Relaxed surfaces of Sr2Se2O9H2 (P3121)

Miller indices refer to the conventional cell with roughly a = 7.5 Å, c = 13.3 Å. A slab's termination, or an adsorbate's site, needn't be the most stable one. Unless it was free, the lattice is the bulk crystal's, which may come from another functional.

A (10-10) slab (12 H, 54 O, 12 Se and 12 Sr atoms), relaxed in r2SCAN with the first 39 atoms held:
90
Lattice="7.4083 0 0 0 13.6328 0 0 0 27.6746" pbc="T T F"
Se 2.08 1.12 11.532
Sr 2.08 4.544 11.498
Se 2.052 7.968 11.515
Sr 2.011 11.361 11.619
O 0.87 0.055 11.85
O 4.574 4.489 11.937
O 0.85 6.919 11.919
O 4.554 11.258 11.869
Sr 5.715 6.816 12.169
Sr 5.785 0 12.289
Se 5.784 3.424 12.256
Se 5.756 10.209 12.272
O 7.087 4.378 12.573
O 7.055 11.158 12.614
O 2.381 9.034 12.723
O 2.332 2.17 12.774
O 5.431 2.475 13.552
O 5.379 9.255 13.559
O 2.351 4.711 14.116
O 4.227 6.714 14.246
O 2.331 11.563 14.164
O 4.158 13.578 14.229
O 7.084 0 14.54
H 0.059 9.571 14.51
H 0.483 13.151 14.754
H 6.866 4.062 14.857
Sr 3.387 2.272 15.102
Se 3.277 5.665 15.085
O 0.648 9.089 15.102
Sr 3.247 9.089 15.102
Se 3.277 12.512 15.118
H 6.866 0.482 15.346
H 0.483 5.026 15.449
O 7.084 4.544 15.663
H 0.059 8.606 15.694
O 4.158 4.599 15.974
O 2.331 6.614 16.04
O 4.227 11.463 15.957
O 2.351 13.466 16.087
O 0.173 6.737 7.595
O 0.289 13.562 7.74
O 6.093 11.315 7.898
O 5.907 4.538 7.969
H 4.316 10.089 8.183
O 4.429 9.14 8.33
O 4.474 1.776 8.496
H 2.663 4.665 8.582
Se 6.93 5.648 8.629
H 3.893 2.524 8.723
H 4.223 4.633 8.733
Se 7.009 12.423 8.697
Sr 6.967 2.162 8.77
Sr 6.962 9.023 8.762
H 3.704 8.854 8.899
H 4.197 1.046 9.065
O 3.384 4.312 9.118
O 0.685 4.693 9.337
O 0.729 11.465 9.461
O 6.142 6.583 9.742
O 6.122 13.296 9.788
O 1.698 8.911 10.204
O 1.679 2.092 10.26
O 6.049 2.367 11.03
O 6.07 9.15 11.051
O 3.393 0.19 11.195
O 3.342 7.005 11.188
O 5.374 1.866 16.617
O 5.456 8.865 16.687
O 2.129 2.476 17.285
O 2.402 9.238 17.459
O 6.935 0.018 17.83
Sr 5.8 4.507 17.884
O 7.079 7.06 17.9
Se 5.686 1.094 18.042
Se 5.713 7.978 18.063
Sr 5.582 11.292 18.087
O 4.543 6.832 18.286
O 4.446 0.086 18.472
O 0.707 11.142 18.483
Sr 1.95 13.628 18.543
O 0.831 4.46 18.65
Sr 2.07 6.806 18.552
Se 2.071 3.354 18.694
Se 2.012 10.157 18.778
O 3.392 4.328 18.872
O 6.024 2.241 19.141
O 3.212 11.268 19.062
O 5.776 9.052 19.287
O 1.915 2.22 19.857
O 1.783 9.063 19.963

A (0001) slab (12 H, 54 O, 12 Se and 12 Sr atoms), relaxed in r2SCAN with the first 40 atoms held:
90
Lattice="7.4083 0 0 0 12.8315 0 0 0 29.0328" pbc="T T F"
O 1.726 4.866 12.042
O 5.431 11.282 12.042
O 2.332 2.327 12.142
O 6.036 8.743 12.142
Sr 3.387 0 12.244
Sr 7.091 6.416 12.244
O 6.036 4.089 12.347
O 2.332 10.504 12.347
O 5.431 1.55 12.447
O 1.726 7.965 12.447
Se 5.784 2.846 13.396
Se 2.08 9.262 13.396
H 6.866 0.245 14.034
H 3.162 6.661 14.034
O 7.087 2.529 14.35
O 3.383 8.944 14.35
O 4.574 3.165 14.462
Sr 2.08 3.603 14.516
O 3.38 5.854 14.516
O 0.87 9.58 14.462
Sr 5.785 10.019 14.516
O 7.084 12.27 14.516
O 0.454 5.543 14.571
O 4.158 11.959 14.571
O 2.351 0.986 14.683
O 6.055 7.402 14.683
H 4.187 6.069 14.998
H 0.483 12.484 14.998
Se 3.277 0.016 15.637
Se 6.981 6.432 15.637
O 6.035 5.478 16.586
O 2.331 11.894 16.586
O 4.227 0.856 16.686
O 0.523 7.271 16.686
Sr 5.715 2.933 16.789
Sr 2.011 9.349 16.789
O 0.85 3.183 16.891
O 4.554 9.599 16.891
O 3.351 3.928 16.991
O 7.055 10.344 16.991
H 0.991 12.203 7.44
O 0.699 6.015 7.743
O 2.285 0.693 7.805
O 0.412 11.507 7.819
O 4.176 11.645 7.843
Sr 5.816 9.98 7.879
H 2.332 7.018 8.044
O 5.897 7.556 7.95
H 3.851 7.342 8.277
O 2.959 7.726 8.296
Se 6.982 6.585 8.756
H 0.491 11.705 8.766
Se 3.319 12.723 8.758
O 4.362 0.838 9.628
O 6.132 5.463 9.618
O 0.3 7.516 9.932
O 2.487 11.866 9.93
Sr 5.614 3.035 10.049
O 3.3 3.828 10.122
Sr 2.045 9.311 10.097
O 4.56 9.58 10.06
O 7.049 10.317 10.115
O 0.678 3.14 10.193
Se 1.996 3.55 11.067
Se 5.768 9.983 11.11
Se 2.08 3.512 17.926
Se 5.761 9.975 17.953
O 2.274 7.76 18.816
O 5.339 11.287 18.849
O 6.055 8.68 18.887
Sr 3.214 12.54 18.927
O 2.481 2.267 18.951
O 1.666 4.725 18.969
Sr 7.3 6.65 19.075
O 6.097 1.859 19.193
O 5.915 4.483 19.426
O 2.131 10.316 19.367
H 0.109 0.644 19.5
H 0.332 11.963 19.692
O 0.798 12.809 19.677
H 3.098 6.206 20.015
Se 2.178 8.821 20.119
Se 6.045 3.091 20.301
O 0.767 8.402 20.837
O 3.192 5.979 20.958
Sr 2.408 3.651 21.117
O 3.449 8.684 21.12
O 0.002 3.123 21.222
O 4.719 2.882 21.257
H 3.394 6.864 21.342

A (10-10) slab (12 H, 54 O, 12 Se and 12 Sr atoms), relaxed in r2SCAN with the first 36 atoms held:
90
Lattice="7.4083 0 0 0 13.6328 0 0 0 29.4622" pbc="T T F"
O 0.85 6.919 11.919
Sr 5.715 6.816 12.169
Sr 5.785 0 12.289
Se 5.784 3.424 12.256
Se 5.756 10.209 12.272
O 7.087 4.378 12.573
O 7.055 11.158 12.614
O 2.381 9.034 12.723
O 2.332 2.17 12.774
O 5.431 2.475 13.552
O 5.379 9.255 13.559
O 2.351 4.711 14.116
O 4.227 6.714 14.246
O 2.331 11.563 14.164
O 4.158 13.578 14.229
O 7.084 0 14.54
H 0.059 9.571 14.51
H 0.483 13.151 14.754
H 6.866 4.062 14.857
Sr 3.387 2.272 15.102
Se 3.277 5.665 15.085
O 0.648 9.089 15.102
Sr 3.247 9.089 15.102
Se 3.277 12.512 15.118
H 6.866 0.482 15.346
H 0.483 5.026 15.449
O 7.084 4.544 15.663
H 0.059 8.606 15.694
O 4.158 4.599 15.974
O 2.331 6.614 16.04
O 4.227 11.463 15.957
O 2.351 13.466 16.087
O 5.379 8.922 16.644
O 5.431 2.069 16.651
O 2.332 2.375 17.429
O 2.381 9.143 17.48
O 0.136 6.653 7.593
O 0.289 13.565 7.682
O 6.096 11.32 7.927
O 5.878 4.446 7.989
H 4.338 10.086 8.225
O 4.445 9.133 8.344
H 2.694 4.779 8.518
Se 6.882 5.585 8.642
Se 7.032 12.442 8.681
Sr 7.085 2.149 8.842
H 4.213 4.583 8.783
Sr 6.976 8.989 8.777
H 3.727 8.838 8.918
O 3.328 4.484 9.178
O 0.623 4.634 9.375
O 0.76 11.499 9.446
O 6.097 6.545 9.732
O 6.18 13.37 9.759
O 1.731 8.872 10.195
O 1.686 2.065 10.264
O 6.04 2.362 11.023
O 6.082 9.148 11.052
O 3.391 0.16 11.24
O 3.362 6.98 11.225
Se 2.088 1.106 11.543
Sr 2.091 4.531 11.47
Se 2.074 7.947 11.526
Sr 2.014 11.386 11.619
O 0.88 0.048 11.89
O 4.573 4.472 11.911
O 4.549 11.243 11.858
O 6.955 0.046 17.585
O 7.071 7.101 17.786
Sr 5.829 4.507 17.869
Se 5.744 1.111 17.96
Se 5.696 8.003 17.993
Sr 5.61 11.32 18.071
O 4.548 6.839 18.239
O 4.489 0.119 18.374
O 0.718 11.109 18.41
Sr 2.068 6.804 18.534
O 0.907 4.431 18.583
Sr 1.933 13.603 18.585
Se 2.161 3.348 18.764
Se 2.009 10.129 18.758
O 3.463 4.346 18.956
O 3.219 11.238 19.017
O 6.179 2.132 19.165
O 5.792 9.055 19.234
O 1.933 2.29 19.982
O 1.771 9.079 19.982
H 7.14 0.908 20.342
O 0.119 0.028 20.517
H 0.318 0.023 21.457

A (10-13) slab (18 H, 81 O, 18 Se and 18 Sr atoms), relaxed in r2SCAN with the first 57 atoms held:
135
Lattice="7.4083 0 0 3.7041 23.5863 0 0 0 27.5948" pbc="T T F"
O 7.084 8.338 11.619
O 7.055 20.378 11.692
O 0.85 3.91 11.845
Sr 5.715 4.173 11.784
O 4.353 0.018 11.943
Sr 6.952 0.018 11.943
H 7.467 22.842 11.892
H 3.763 0.779 11.994
O 4.554 19.712 12.041
Sr 9.419 19.448 12.102
O 3.351 3.244 12.194
O 3.38 15.284 12.268
O 2.351 6.979 12.377
O 2.332 11.033 12.369
H 6.866 7.959 12.478
O 7.862 15.062 12.492
H 4.187 15.737 12.537
Se 5.756 20.647 12.664
O 5.379 22.249 12.699
Se 6.981 16.403 12.848
O 5.431 10.575 13.067
Se 5.784 12.181 13.092
O 7.931 17.694 13.219
O 6.035 2.214 13.421
O 9.789 21.695 13.363
O 7.087 5.913 13.541
Sr 9.489 13.447 13.569
O 4.574 5.329 13.817
Sr 3.387 9.193 13.797
O 4.574 13.057 13.778
Sr 2.08 4.939 14.026
O 7.087 12.473 14.054
O 6.035 16.173 14.174
O 6.085 20.278 14.232
O 0.523 0.692 14.376
Se 5.784 6.205 14.502
O 5.431 7.811 14.528
Se 6.981 1.983 14.747
O 9.083 19.724 14.896
Se 9.46 21.325 14.93
H 4.187 2.649 15.058
O 7.862 3.325 15.102
H 6.866 10.428 15.117
O 2.332 7.353 15.226
O 2.351 11.407 15.218
O 3.38 3.102 15.327
O 3.351 15.142 15.401
Sr 5.715 22.524 15.493
H 3.763 17.607 15.6
O 8.258 22.261 15.554
O 8.258 14.476 15.75
O 4.353 18.368 15.652
Sr 6.952 18.368 15.652
H 3.763 19.13 15.703
Sr 5.715 14.213 15.81
O 10.759 21.594 15.903
O 7.084 10.048 15.976
H 6.466 20.866 7.758
O 9.917 17.783 7.876
O 9.48 21.705 8.044
O 6.999 1.985 8.063
O 7.043 20.274 8.246
H 7.946 20.657 8.191
O 4.372 1.503 8.512
Sr 1.861 1.231 8.588
O 4.227 20.322 8.891
Se 5.708 2.316 9.028
O 5.466 3.921 9.208
Se 10.62 21.581 9.182
Se 9.484 17.418 9.372
O 4.161 22.931 9.383
O 8.905 15.861 9.47
O 2.302 3.431 9.637
O 2.39 7.653 9.782
O 3.494 11.193 9.935
Sr 5.775 18.832 9.89
O 8.289 18.368 10.043
O 8.179 10.85 10.096
Sr 7.344 14.347 10.218
Sr 5.742 10.058 10.49
O 3.327 17.559 10.474
O 6.085 1.85 10.594
O 9.93 21.403 10.688
O 4.399 6.071 10.836
Se 2.127 11.47 10.778
O 9.27 13.107 10.936
Se 3.31 7.255 11.041
O 1.701 1.393 11.201
Se 2.06 3.016 11.185
H 7.941 7.946 11.38
O 6.043 12.592 11.522
H 3.104 15.802 11.492
O 6.065 16.61 11.5
O 4.175 8.616 11.556
H 3.041 2.538 16.036
O 6.062 5.827 16.109
H 7.987 10.348 16.133
O 6.105 1.789 16.156
Se 9.457 15.416 16.339
O 4.113 9.875 16.378
O 9.095 17.014 16.411
Se 3.243 11.243 16.587
O 1.813 5.356 16.827
Se 2.141 6.98 16.831
O 4.279 12.513 16.87
Sr 5.809 8.182 16.994
O 6.332 20.606 17.047
O 3.111 0.691 17.158
Sr 7.305 3.987 17.31
O 6.035 16.328 17.304
O 8.257 7.748 17.512
Sr 9.293 23.31 17.533
O 3.521 7.273 17.669
O 4.415 23.422 17.844
O 2.393 15.047 17.923
O 2.335 11.255 17.964
O 7.807 18.821 18.199
O 1.326 2.386 18.29
Se 1.933 0.847 18.351
Se 7.104 20.311 18.475
O 5.738 14.125 18.704
O 8.36 21.361 18.723
Se 5.936 15.785 18.854
Sr 9.608 17.457 18.927
Sr 3.427 13.268 19.091
H 10.258 20.357 19.19
O 3.39 19.569 19.345
H 4.33 19.856 19.44
O 4.58 16.329 19.609
H 7.879 12.994 19.724
O 7.339 16.05 19.681
O 6.065 20.238 19.716
O 2.566 0.497 19.785
H 8.094 14.458 20.043
O 8.517 13.574 20.155

A (11-20) slab (18 H, 81 O, 18 Se and 18 Sr atoms), relaxed in r2SCAN with the first 53 atoms held:
135
Lattice="12.8315 0 0 0 13.6328 0 0 0 26.9762" pbc="T T F"
H 12.24 4.062 11.404
H 0.592 5.026 11.404
O 5.543 0.055 11.799
H 12.484 0.482 11.828
H 0.347 8.606 11.828
O 7.288 9.034 11.799
O 7.271 2.17 11.868
O 5.56 6.919 11.868
O 0 4.544 11.993
O 3.183 2.375 12.195
O 9.649 6.714 12.195
O 3.251 9.143 12.215
O 9.58 13.578 12.215
O 4.873 4.378 13.02
O 7.959 4.711 13.02
O 4.866 11.158 13.072
O 7.965 11.563 13.072
Sr 3.603 0 13.426
Sr 9.349 2.272 13.356
Se 3.586 3.424 13.397
Se 9.245 5.665 13.397
Sr 3.483 6.816 13.356
Sr 9.228 9.089 13.426
Se 3.57 10.209 13.425
Se 9.262 12.512 13.425
O 0.986 0.167 13.696
O 11.894 2.069 13.676
O 2.379 4.489 13.726
O 10.453 4.599 13.726
O 0.938 7.019 13.676
O 11.846 8.922 13.696
O 2.327 11.258 13.677
O 10.504 11.463 13.677
H 6.171 9.571 14.507
H 6.661 13.151 14.507
Se 0.016 1.12 14.622
Sr 0 4.544 14.593
Se 12.815 7.968 14.622
O 5.854 0 14.725
O 3.928 2.475 14.696
O 8.903 6.614 14.696
O 6.977 9.089 14.725
O 3.887 9.255 14.728
Sr 0 11.361 14.732
O 8.944 13.466 14.728
H 5.824 4.062 15.108
H 7.008 5.026 15.108
O 11.959 0.055 15.503
H 6.069 0.482 15.532
H 6.763 8.606 15.532
O 0.873 9.034 15.503
O 0.856 2.17 15.572
O 11.976 6.919 15.572
H 7.139 4.26 7.674
H 5.692 4.828 7.674
O 6.416 4.544 8.238
O 3.039 0.024 8.494
O 9.919 2.283 8.548
O 2.913 6.806 8.548
O 9.793 9.064 8.494
O 1.632 4.488 9.407
O 11.199 4.6 9.407
O 11.184 11.266 9.44
O 1.647 11.455 9.44
Se 10.053 3.456 9.686
Se 2.779 5.633 9.686
Se 9.957 10.2 9.669
Se 2.874 12.521 9.669
Sr 3.008 2.252 9.766
O 8.677 4.379 9.815
O 4.154 4.71 9.815
Sr 9.824 6.837 9.766
Sr 2.808 9.103 9.813
O 8.628 11.186 9.818
O 4.203 11.535 9.818
Sr 10.024 13.618 9.813
O 7.442 0.169 10.016
O 5.476 2.082 9.995
O 7.356 7.007 9.995
O 5.39 8.919 10.016
H 12.601 9.593 10.803
H 0.23 13.128 10.803
O 12.345 0.131 10.935
Se 6.441 1.115 10.916
Sr 6.416 4.544 10.873
Se 6.391 7.974 10.916
O 0.487 8.958 10.935
O 10.221 9.293 11.036
Sr 6.416 11.361 10.987
O 2.611 13.429 11.036
O 10.361 2.632 11.089
O 2.471 6.457 11.089
O 6.416 4.544 15.697
O 9.4 2.511 15.888
O 3.432 6.578 15.888
O 9.63 9.228 15.916
O 3.202 13.493 15.916
O 11.211 4.432 16.637
O 1.621 4.656 16.637
O 11.249 11.261 16.72
O 1.583 11.461 16.72
Sr 2.922 2.242 16.987
Sr 9.909 6.847 16.987
Sr 9.958 0.018 17.087
Se 9.995 3.434 17.127
Se 2.837 5.654 17.127
Sr 2.874 9.071 17.087
Se 10.094 10.181 17.18
Se 2.738 12.54 17.18
O 7.442 0.156 17.542
O 5.309 1.819 17.505
O 7.522 7.269 17.505
O 5.389 8.932 17.542
O 8.861 4.523 17.671
O 3.971 4.565 17.671
O 8.85 11.161 17.676
O 3.982 11.56 17.676
Sr 6.416 4.544 18.185
O 10.458 2.353 18.258
O 2.374 6.736 18.258
O 10.642 9.113 18.298
Sr 6.416 11.361 18.344
O 2.189 13.608 18.298
Se 6.415 1.071 18.493
Se 6.416 8.018 18.493
H 12.78 9.277 18.604
H 0.051 13.444 18.604
O 11.959 0.079 18.721
O 0.873 9.009 18.721
H 11.982 1.014 18.96
H 0.85 8.075 18.96
O 7.177 2.304 19.249
O 5.655 6.784 19.249
O 7.097 9.143 19.47
O 5.734 13.579 19.47

A (11-20) slab (18 H, 81 O, 18 Se and 18 Sr atoms), relaxed in r2SCAN with the first 56 atoms held:
135
Lattice="12.8315 0 0 0 13.6328 0 0 0 26.3112" pbc="T T F"
O 11.959 0.055 11.008
H 6.069 0.482 11.038
H 6.763 8.606 11.038
O 0.873 9.034 11.008
O 0.856 2.17 11.077
O 11.976 6.919 11.077
O 6.416 4.544 11.203
O 9.599 2.375 11.404
O 3.233 6.714 11.404
O 9.667 9.143 11.424
O 3.165 13.578 11.424
O 11.289 4.378 12.23
O 1.543 4.711 12.23
O 11.282 11.158 12.281
O 1.55 11.563 12.281
Sr 10.019 0 12.635
Sr 2.933 2.272 12.565
Se 10.002 3.424 12.606
Se 2.83 5.665 12.606
Sr 9.899 6.816 12.565
Sr 2.812 9.089 12.635
Se 9.986 10.209 12.634
Se 2.846 12.512 12.634
O 7.402 0.167 12.905
O 5.478 2.069 12.885
O 8.794 4.489 12.935
O 4.037 4.599 12.935
O 7.354 7.019 12.885
O 5.43 8.922 12.905
O 8.743 11.258 12.886
O 4.089 11.463 12.886
H 12.587 9.571 13.717
H 0.245 13.151 13.717
Se 6.432 1.12 13.831
Sr 6.416 4.544 13.802
Se 6.4 7.968 13.831
O 12.27 0 13.935
O 10.344 2.475 13.906
O 2.487 6.614 13.906
O 0.561 9.089 13.935
O 10.303 9.255 13.937
Sr 6.416 11.361 13.941
O 2.529 13.466 13.937
H 12.24 4.062 14.318
H 0.592 5.026 14.318
O 5.543 0.055 14.712
H 12.484 0.482 14.742
H 0.347 8.606 14.742
O 7.288 9.034 14.712
O 7.271 2.17 14.782
O 5.56 6.919 14.782
O 0 4.544 14.907
O 3.183 2.375 15.108
O 9.649 6.714 15.108
O 3.251 9.143 15.128
O 9.58 13.578 15.128
O 3.561 2.314 7.705
O 9.27 6.775 7.705
O 3.387 9.092 7.703
O 9.445 13.629 7.703
O 4.778 11.279 8.689
O 8.054 11.443 8.689
O 8.134 4.458 8.763
O 4.697 4.631 8.763
Se 3.547 3.455 8.877
O 2.143 4.348 8.916
O 10.688 4.741 8.916
Se 9.285 5.634 8.877
Se 3.544 10.216 8.891
Se 9.287 12.505 8.891
Sr 3.607 0.015 9.016
Sr 9.447 2.223 8.957
Sr 3.384 6.866 8.957
Sr 9.225 9.074 9.016
O 2.215 11.201 9.033
O 10.617 11.52 9.033
O 1.024 0.173 9.221
O 11.907 2.101 9.205
O 0.925 6.987 9.205
O 11.808 8.916 9.221
H 6.214 9.602 10.002
H 6.618 13.119 10.002
O 5.924 0.146 10.139
Se 0.028 1.116 10.125
Se 12.804 7.973 10.125
O 6.908 8.942 10.139
Sr 0 4.544 10.168
O 3.786 9.288 10.249
Sr 0 11.361 10.194
O 9.046 13.433 10.249
O 3.763 2.589 10.271
O 9.069 6.499 10.271
H 5.69 4.329 10.6
H 7.141 4.76 10.6
O 4.839 4.416 15.881
O 7.992 4.673 15.881
O 4.829 11.225 15.918
O 8.003 11.497 15.918
Sr 9.321 2.275 16.221
Sr 3.511 6.813 16.221
Se 3.628 3.391 16.337
Se 9.204 5.697 16.337
Sr 9.263 9.095 16.302
Sr 3.568 13.626 16.302
Se 3.675 10.142 16.376
Se 9.156 12.58 16.376
O 1.03 0.184 16.722
O 11.721 1.851 16.734
O 1.111 7.238 16.734
O 11.801 8.904 16.722
O 2.423 4.456 16.755
O 10.409 4.632 16.755
O 2.414 11.124 16.824
O 10.417 11.597 16.824
Sr 0 4.544 17.395
O 4.078 2.397 17.547
O 8.753 6.692 17.547
O 4.211 9.108 17.53
Sr 0 11.361 17.524
O 8.621 13.614 17.53
Se 0.009 1.083 17.696
Se 12.823 8.006 17.696
H 6.341 9.301 17.836
H 6.49 13.42 17.836
O 5.565 0.059 17.935
O 7.266 9.029 17.935
H 5.851 4.041 18.011
H 6.98 5.047 18.011
H 5.594 0.962 18.273
H 7.238 8.126 18.273
O 0.779 2.307 18.458
O 12.053 6.782 18.458
O 6.416 4.544 18.608
O 0.663 9.146 18.662
O 12.169 13.576 18.662
